Relaxed crystal structures

ScF3 (P-3m1), relaxed in r2SCAN:
{"group": "P-3m1", "cell": {"a": 3.699, "c": 4.034}, "sites": [["Sc", "1a", 0, 0, 0], ["F", "1b", 0, 0, 0.5], ["F", "2d", "1/3", "2/3", 0.114]]}

ScF3 (P6/mmm), relaxed in r2SCAN:
{"group": "P6/mmm", "cell": {"a": 7.833, "c": 4.031}, "sites": [["Sc", "3f", 0.5, 0, 0], ["F", "3g", 0.5, 0, 0.5], ["F", "6l", 0.2141, 0.4282, 0]]}

ScF3 (I-4), relaxed in r2SCAN:
{"group": "I-4", "cell": {"a": 8.713, "c": 4.292}, "sites": [["Sc", "8g", 0.2717, 0.0559, 0.4706], ["F", "8g", 0.0765, 0.1266, 0.2744], ["F", "8g", 0.3692, 0.0324, 0.9885], ["F", "8g", 0.1684, 0.2263, 0.7519]]}

ScF3 (Fd-3m), relaxed in r2SCAN:
{"group": "Fd-3m", "origin": 2, "cell": {"a": 10.875}, "sites": [["Sc", "16c", 0, 0, 0], ["F", "48f", 0.3071, 0.125, 0.125]]}
